Relaxed structures from a DFT study of interstitial Zn at the 90° Shockley partial in Si (Fd-3m)

They can include metastable forms and reference structures, such as a clean host or a free molecule. Learned potentials proposed many of the starting structures, and made any amorphous part.

The defect in the dipole's cell (Si576Zn, charge +2, net moment 0.1 μB), relaxed in r2SCAN:
577
Lattice="18.8602 -18.9094 0.0129 21.0645 18.9094 -0.0214 0 0 15.3992" pbc="T T T"
Si 19.647 -16.148 0.024
Si 21.836 -15.347 0.023
Si 15.073 -12.99 0.017
Si 21.739 -12.989 0.015
Si 17.295 -12.199 0.018
Si 23.925 -12.161 0.013
Si 10.548 -9.861 0.018
Si 17.261 -9.833 0.014
Si 23.898 -9.819 0.009
Si 19.486 -9.051 0.012
Si 19.516 -6.69 0.012
Si 26.124 -6.699 0
Si 8.26 -5.884 0.011
Si 15.068 -5.896 0.006
Si 21.743 -5.902 0.008
Si 28.337 -5.933 0.021
Si 28.38 -3.588 0.031
Si 8.186 -3.511 0
Si 15.165 -3.529 0.005
Si 21.847 -3.542 0.009
Si 3.686 -2.759 0.023
Si 17.438 -2.756 0.005
Si 24.081 -2.753 0.001
Si 17.735 -0.405 0.014
Si 1.097 0.399 0.041
Si 19.971 0.4 -0.004
Si 34.021 2.718 0.02
Si 7.341 2.789 0.003
Si 20.257 2.75 0.006
Si 13.744 2.894 0.016
Si 29.327 3.432 0.044
Si 22.506 3.544 0.005
Si 15.953 3.606 0.006
Si 36.233 3.555 0.009
Si 29.363 5.83 0.019
Si 16.015 5.941 0.009
Si 22.617 5.904 0.004
Si 31.608 6.648 0.002
Si 18.226 6.711 0.003
Si 24.861 6.678 0.006
Si 24.894 9.046 0.004
Si 11.643 9.061 -0.009
Si 18.249 9.059 0.006
Si 13.848 9.826 0.023
Si 20.459 9.845 0.001
Si 27.129 9.827 0.014
Si 20.427 12.2 0.002
Si 27.105 12.203 0.002
Si 16.021 12.94 -0.01
Si 22.636 12.992 -0.002
Si 22.542 15.352 -0.002
Si 18.108 16.131 -0.007
Si 3.358 -0.4 0.087
Si 7.631 0.427 0.074
Si 13.825 12.16 0.056
Si 30.595 -2.859 0.153
Si 13.348 0.612 0.263
Si 31.138 -0.622 0.671
Si 11.135 0.615 1.256
Si 33.341 -0.606 1.666
Si 11.719 -3.425 1.807
Si 10.579 2.866 1.76
Si 16.327 -16.143 1.946
Si 18.53 -15.343 1.947
Si 18.423 -12.985 1.94
Si 25.024 -12.96 1.924
Si 13.897 -12.251 1.939
Si 20.631 -12.197 1.938
Si 13.892 -9.859 1.931
Si 20.596 -9.839 1.934
Si 27.186 -9.82 1.907
Si 16.131 -9.061 1.94
Si 29.404 -9.097 1.925
Si 9.43 -9.039 1.943
Si 22.804 -9.042 1.934
Si 29.399 -6.777 1.931
Si 16.164 -6.684 1.942
Si 22.831 -6.691 1.932
Si 9.436 -6.636 1.931
Si 18.41 -5.907 1.937
Si 25.047 -5.91 1.925
Si 11.687 -5.823 1.87
Si 25.136 -3.558 1.928
Si 18.514 -3.542 1.941
Si 33.748 -2.896 1.931
Si 20.764 -2.751 1.93
Si 14.055 -2.701 1.909
Si 21.04 -0.398 1.914
Si 27.606 -0.431 1.882
Si 23.309 0.392 1.865
Si 37.715 0.406 1.923
Si 23.617 2.741 1.918
Si 4.079 2.76 1.937
Si 16.965 2.757 1.937
Si 32.732 3.392 1.932
Si 19.19 3.547 1.933
Si 25.91 3.493 1.915
Si 6.231 3.607 1.907
Si 12.713 3.729 1.921
Si 32.721 5.807 1.921
Si 19.297 5.904 1.93
Si 25.988 5.869 1.921
Si 12.735 6.036 1.931
Si 14.95 6.74 1.934
Si 21.521 6.696 1.929
Si 8.343 6.766 1.863
Si 28.268 9.029 1.937
Si 14.953 9.068 1.945
Si 21.557 9.056 1.929
Si 17.153 9.848 1.93
Si 23.782 9.844 1.927
Si 17.118 12.192 1.93
Si 23.758 12.21 1.926
Si 19.312 12.987 1.925
Si 25.982 13.006 1.928
Si 19.213 15.339 1.919
Si 21.4 16.142 1.918
Si 21.085 18.502 1.93
Si 31.592 -6.013 2.019
Si 4.837 -3.537 1.952
Si 27.352 -2.787 1.956
Si 7.06 -2.708 1.958
Si 14.527 -0.373 2.01
Si 4.485 0.413 2.006
Si 16.744 0.402 1.961
Si 30.384 2.648 2.026
Si 28.249 6.629 1.957
Si 31.574 -3.688 2.087
Si 6.796 -0.341 2.11
Si 29.801 0.344 2.314
Si 11.234 -0.343 3.462
Si 34.257 0.343 3.682
Si 9.472 3.682 3.696
Si 26.088 -9.072 3.839
Si 12.775 -9.03 3.847
Si 26.09 -6.744 3.849
Si 12.791 -6.63 3.825
Si 24.069 -2.759 3.846
Si 10.66 -2.649 3.755
Si 24.289 -0.405 3.822
Si 36.568 -0.416 3.79
Si 26.507 0.371 3.773
Si 33.989 2.709 3.827
Si 13.685 2.783 3.828
Si 22.52 3.54 3.843
Si 36.213 3.537 3.837
Si 22.629 5.904 3.847
Si 9.45 6.006 3.765
Si 24.875 6.683 3.843
Si 24.912 9.06 3.846
Si 27.149 12.251 3.847
Si 22.623 12.984 3.848
Si 22.52 15.342 3.844
Si 18.109 16.146 3.841
Si 19.648 -16.145 3.872
Si 21.837 -15.343 3.872
Si 15.065 -13.006 3.859
Si 21.733 -12.991 3.863
Si 17.289 -12.211 3.862
Si 23.927 -12.195 3.858
Si 10.547 -9.867 3.863
Si 23.888 -9.851 3.856
Si 17.261 -9.846 3.86
Si 19.486 -9.06 3.858
Si 19.518 -6.699 3.857
Si 28.305 -6.043 3.852
Si 15.052 -5.87 3.864
Si 21.741 -5.905 3.855
Si 8.324 -5.804 3.865
Si 28.327 -3.736 3.861
Si 34.817 -3.608 3.883
Si 15.124 -3.492 3.87
Si 21.844 -3.549 3.851
Si 8.313 -3.39 3.856
Si 3.658 -2.768 3.866
Si 17.416 -2.743 3.866
Si 3.337 -0.407 3.873
Si 17.718 -0.392 3.922
Si 1.105 0.405 3.851
Si 13.43 0.425 3.902
Si 19.988 0.397 3.871
Si 20.27 2.75 3.854
Si 26.982 2.698 3.874
Si 7.298 2.891 3.858
Si 15.901 3.555 3.857
Si 29.356 5.825 3.912
Si 15.992 5.907 3.859
Si 31.606 6.639 3.853
Si 18.207 6.69 3.854
Si 11.643 6.772 3.852
Si 18.237 9.043 3.853
Si 11.637 9.091 3.858
Si 13.856 9.816 3.877
Si 20.446 9.837 3.853
Si 27.151 9.858 3.854
Si 13.84 12.138 3.908
Si 20.415 12.195 3.85
Si 16.019 12.958 3.864
Si 30.46 -2.871 4.018
Si 29.318 3.427 3.97
Si 7.706 0.602 4.125
Si 29.9 -0.622 4.516
Si 9.909 0.606 5.125
Si 27.688 -0.62 5.515
Si 10.447 2.85 5.629
Si 11.709 -3.435 5.74
Si 33.41 -0.428 5.716
Si 37.695 0.398 5.711
Si 8.357 6.746 5.714
Si 21.102 18.51 5.747
Si 16.3 -16.152 5.788
Si 18.511 -15.355 5.794
Si 18.412 -12.995 5.79
Si 25.022 -12.945 5.796
Si 13.941 -12.203 5.783
Si 20.622 -12.208 5.789
Si 20.584 -9.851 5.786
Si 13.914 -9.827 5.771
Si 27.192 -9.83 5.759
Si 22.793 -9.062 5.779
Si 29.399 -9.068 5.793
Si 9.429 -9.046 5.789
Si 16.149 -9.046 5.782
Si 16.177 -6.679 5.778
Si 22.812 -6.714 5.781
Si 29.395 -6.746 5.799
Si 9.434 -6.645 5.786
Si 31.6 -6.003 5.841
Si 18.421 -5.906 5.78
Si 25.023 -5.946 5.774
Si 11.681 -5.832 5.764
Si 4.821 -3.553 5.781
Si 25.082 -3.611 5.775
Si 18.527 -3.546 5.779
Si 27.29 -2.9 5.762
Si 20.775 -2.752 5.777
Si 33.7 -2.789 5.786
Si 7.031 -2.71 5.772
Si 14.016 -2.695 5.818
Si 21.056 -0.401 5.788
Si 4.323 0.407 5.823
Si 16.585 0.407 5.845
Si 23.292 0.404 5.766
Si 4.082 2.772 5.784
Si 16.953 2.75 5.784
Si 23.597 2.754 5.778
Si 19.187 3.539 5.775
Si 25.87 3.528 5.776
Si 32.856 3.518 5.779
Si 6.24 3.629 5.801
Si 12.659 3.584 5.755
Si 12.703 5.929 5.763
Si 19.295 5.9 5.777
Si 25.972 5.894 5.779
Si 32.784 5.889 5.773
Si 14.915 6.696 5.784
Si 21.523 6.687 5.772
Si 28.227 6.665 5.806
Si 14.936 9.037 5.799
Si 21.558 9.048 5.773
Si 28.259 9.051 5.787
Si 17.143 9.821 5.78
Si 23.783 9.832 5.772
Si 17.118 12.167 5.778
Si 23.754 12.198 5.769
Si 19.307 12.987 5.773
Si 25.975 12.991 5.771
Si 19.215 15.346 5.768
Si 21.406 16.146 5.769
Si 31.576 -3.681 5.888
Si 6.53 -0.376 5.884
Si 14.263 -0.334 5.947
Si 30.635 2.685 5.874
Si 31.223 0.379 6.149
Si 9.815 -0.375 7.31
Si 26.754 0.334 7.518
Si 10.41 -2.682 7.597
Si 24.435 -0.412 7.634
Si 34.513 0.392 7.604
Si 9.467 3.675 7.588
Si 9.441 5.997 7.642
Si 19.645 -16.148 7.718
Si 21.835 -15.348 7.72
Si 15.073 -12.989 7.714
Si 21.737 -12.99 7.714
Si 17.295 -12.199 7.717
Si 23.924 -12.163 7.712
Si 10.548 -9.859 7.716
Si 17.26 -9.833 7.713
Si 23.896 -9.821 7.708
Si 12.785 -9.05 7.698
Si 19.486 -9.052 7.711
Si 26.105 -9.042 7.684
Si 12.813 -6.665 7.675
Si 19.515 -6.69 7.711
Si 26.121 -6.703 7.699
Si 8.261 -5.884 7.71
Si 15.068 -5.896 7.705
Si 21.742 -5.903 7.707
Si 28.335 -5.94 7.719
Si 28.371 -3.597 7.723
Si 34.801 -3.617 7.693
Si 8.186 -3.511 7.699
Si 15.165 -3.529 7.705
Si 21.845 -3.543 7.707
Si 3.686 -2.759 7.72
Si 17.438 -2.756 7.704
Si 24.078 -2.756 7.696
Si 17.735 -0.405 7.713
Si 36.721 -0.411 7.669
Si 1.093 0.398 7.727
Si 19.972 0.399 7.693
Si 20.258 2.749 7.705
Si 27.017 2.692 7.663
Si 34.019 2.723 7.705
Si 7.341 2.789 7.702
Si 13.744 2.894 7.716
Si 29.324 3.437 7.72
Si 22.507 3.544 7.703
Si 15.953 3.606 7.706
Si 36.234 3.557 7.706
Si 29.361 5.835 7.719
Si 16.015 5.942 7.709
Si 22.618 5.903 7.703
Si 11.646 6.74 7.683
Si 18.226 6.711 7.703
Si 24.861 6.678 7.705
Si 31.607 6.65 7.694
Si 24.894 9.046 7.703
Si 11.642 9.062 7.69
Si 18.249 9.059 7.705
Si 13.849 9.826 7.724
Si 20.459 9.845 7.697
Si 27.129 9.827 7.714
Si 20.427 12.201 7.694
Si 27.105 12.204 7.702
Si 16.017 12.951 7.696
Si 22.636 12.992 7.695
Si 22.541 15.353 7.692
Si 18.105 16.135 7.692
Si 30.585 -2.868 7.846
Si 3.355 -0.399 7.781
Si 7.632 0.427 7.773
Si 13.825 12.16 7.756
Si 13.348 0.612 7.963
Si 31.094 -0.617 8.319
Si 11.135 0.615 8.956
Si 33.324 -0.586 9.361
Si 11.719 -3.425 9.507
Si 10.578 2.866 9.46
Si 16.332 -16.143 9.64
Si 18.533 -15.343 9.644
Si 18.423 -12.986 9.639
Si 25.024 -12.959 9.623
Si 13.904 -12.247 9.639
Si 20.631 -12.199 9.637
Si 13.893 -9.855 9.631
Si 20.594 -9.842 9.633
Si 27.185 -9.82 9.607
Si 16.133 -9.06 9.64
Si 29.405 -9.097 9.626
Si 9.43 -9.039 9.643
Si 22.801 -9.047 9.634
Si 29.397 -6.776 9.632
Si 16.164 -6.683 9.642
Si 22.825 -6.697 9.632
Si 9.436 -6.635 9.631
Si 18.41 -5.907 9.637
Si 25.039 -5.921 9.624
Si 11.687 -5.823 9.57
Si 25.117 -3.572 9.625
Si 4.837 -3.536 9.65
Si 18.514 -3.542 9.64
Si 33.736 -2.884 9.644
Si 20.764 -2.752 9.629
Si 14.055 -2.701 9.609
Si 27.521 -0.465 9.572
Si 21.039 -0.399 9.612
Si 23.309 0.392 9.56
Si 37.733 0.409 9.605
Si 23.617 2.741 9.617
Si 4.078 2.76 9.635
Si 16.966 2.756 9.636
Si 32.745 3.412 9.62
Si 19.191 3.546 9.632
Si 25.909 3.493 9.61
Si 6.231 3.607 9.606
Si 12.713 3.729 9.621
Si 32.723 5.829 9.621
Si 19.297 5.903 9.629
Si 25.987 5.87 9.619
Si 12.734 6.037 9.631
Si 14.95 6.739 9.634
Si 21.521 6.696 9.627
Si 8.343 6.766 9.562
Si 28.268 9.03 9.637
Si 14.953 9.067 9.645
Si 21.557 9.057 9.627
Si 17.153 9.847 9.629
Si 23.782 9.844 9.626
Si 17.119 12.192 9.627
Si 23.759 12.21 9.624
Si 19.316 12.98 9.62
Si 25.982 13.006 9.627
Si 19.221 15.329 9.607
Si 21.406 16.14 9.616
Si 21.099 18.5 9.624
Si 31.592 -6.013 9.719
Si 27.334 -2.817 9.652
Si 7.061 -2.707 9.657
Si 14.528 -0.373 9.71
Si 4.483 0.413 9.702
Si 16.745 0.401 9.661
Si 30.371 2.657 9.725
Si 28.248 6.63 9.657
Si 31.566 -3.687 9.783
Si 6.794 -0.341 9.808
Si 29.716 0.329 9.953
Si 11.234 -0.343 11.162
Zn 31.896 0.864 11.18
Si 34.375 0.34 11.402
Si 9.471 3.682 11.396
Si 26.088 -9.072 11.539
Si 12.776 -9.029 11.548
Si 12.791 -6.63 11.525
Si 24.067 -2.762 11.548
Si 10.659 -2.649 11.454
Si 24.275 -0.407 11.525
Si 36.679 -0.448 11.501
Si 1.109 0.407 11.55
Si 26.488 0.377 11.478
Si 33.996 2.721 11.533
Si 13.685 2.782 11.527
Si 22.521 3.541 11.543
Si 36.237 3.54 11.54
Si 22.629 5.905 11.547
Si 9.45 6.007 11.465
Si 24.875 6.684 11.542
Si 24.911 9.06 11.545
Si 20.418 12.192 11.549
Si 27.149 12.251 11.547
Si 22.625 12.982 11.547
Si 22.523 15.34 11.542
Si 18.136 16.117 11.542
Si 19.65 -16.144 11.571
Si 21.838 -15.342 11.571
Si 15.068 -13.002 11.561
Si 21.734 -12.99 11.563
Si 17.293 -12.211 11.563
Si 23.928 -12.195 11.558
Si 10.546 -9.865 11.564
Si 23.888 -9.851 11.556
Si 17.262 -9.845 11.56
Si 19.486 -9.06 11.558
Si 19.517 -6.699 11.557
Si 26.087 -6.744 11.55
Si 28.304 -6.044 11.554
Si 15.052 -5.869 11.564
Si 21.741 -5.907 11.555
Si 8.323 -5.804 11.565
Si 28.319 -3.738 11.564
Si 21.841 -3.55 11.552
Si 34.826 -3.605 11.581
Si 15.125 -3.492 11.57
Si 8.312 -3.389 11.555
Si 3.661 -2.768 11.566
Si 17.418 -2.742 11.566
Si 3.34 -0.407 11.573
Si 17.72 -0.392 11.622
Si 13.43 0.425 11.602
Si 19.99 0.397 11.571
Si 20.27 2.75 11.554
Si 26.975 2.702 11.573
Si 7.297 2.892 11.557
Si 15.901 3.554 11.556
Si 29.356 5.824 11.612
Si 15.992 5.906 11.559
Si 31.606 6.641 11.558
Si 18.208 6.688 11.552
Si 11.644 6.773 11.552
Si 18.238 9.04 11.551
Si 11.638 9.093 11.559
Si 13.857 9.818 11.577
Si 20.448 9.835 11.552
Si 27.151 9.859 11.554
Si 13.842 12.142 11.609
Si 16.023 12.957 11.561
Si 30.455 -2.879 11.715
Si 29.311 3.423 11.679
Si 7.704 0.602 11.824
Si 29.866 -0.638 12.222
Si 9.908 0.606 12.824
Si 27.648 -0.611 13.233
Si 10.446 2.85 13.328
Si 11.709 -3.435 13.439
Si 33.443 -0.435 13.422
Si 37.731 0.403 13.433
Si 8.358 6.747 13.415
Si 16.311 -16.151 13.495
Si 18.518 -15.353 13.496
Si 18.415 -12.994 13.492
Si 25.023 -12.945 13.497
Si 13.943 -12.202 13.486
Si 20.624 -12.207 13.49
Si 20.585 -9.851 13.487
Si 13.914 -9.826 13.471
Si 27.193 -9.829 13.46
Si 22.793 -9.061 13.48
Si 29.4 -9.066 13.493
Si 9.428 -9.045 13.491
Si 16.149 -9.046 13.482
Si 16.178 -6.679 13.479
Si 22.811 -6.714 13.482
Si 29.395 -6.744 13.501
Si 9.434 -6.645 13.486
Si 31.601 -6 13.54
Si 18.421 -5.905 13.481
Si 25.022 -5.946 13.475
Si 11.68 -5.831 13.464
Si 4.821 -3.553 13.482
Si 25.079 -3.611 13.478
Si 18.527 -3.546 13.48
Si 27.291 -2.901 13.47
Si 20.776 -2.751 13.479
Si 33.708 -2.802 13.483
Si 7.031 -2.709 13.472
Si 14.016 -2.695 13.518
Si 21.055 -0.401 13.491
Si 4.322 0.407 13.525
Si 16.586 0.407 13.545
Si 23.291 0.405 13.473
Si 4.081 2.772 13.485
Si 16.953 2.75 13.484
Si 23.595 2.754 13.479
Si 19.187 3.539 13.475
Si 25.867 3.529 13.48
Si 32.864 3.522 13.493
Si 6.24 3.629 13.501
Si 12.659 3.583 13.454
Si 12.703 5.928 13.462
Si 19.295 5.9 13.477
Si 25.971 5.895 13.478
Si 32.786 5.894 13.477
Si 14.915 6.696 13.483
Si 21.523 6.687 13.473
Si 28.227 6.664 13.508
Si 14.937 9.036 13.499
Si 21.557 9.048 13.474
Si 28.259 9.05 13.486
Si 17.145 9.816 13.476
Si 23.782 9.832 13.472
Si 17.122 12.16 13.474
Si 23.754 12.198 13.47
Si 19.313 12.978 13.476
Si 25.975 12.991 13.471
Si 19.227 15.333 13.478
Si 21.414 16.143 13.471
Si 21.127 18.508 13.455
Si 31.576 -3.675 13.591
Si 6.529 -0.375 13.585
Si 14.264 -0.334 13.647
Si 30.64 2.682 13.58
Si 31.228 0.365 13.863
Si 9.814 -0.375 15.01
Si 26.757 0.34 15.248
Si 10.409 -2.682 15.297
Si 24.439 -0.41 15.34
Si 34.527 0.385 15.316
Si 9.466 3.674 15.287
Si 9.441 5.997 15.342
Si 12.784 -9.051 15.398
Si 26.106 -9.039 15.385
Si 12.813 -6.666 15.375
Si 34.81 -3.634 15.389
Si 36.732 -0.413 15.372
Si 27.018 2.697 15.366
Si 11.646 6.739 15.382
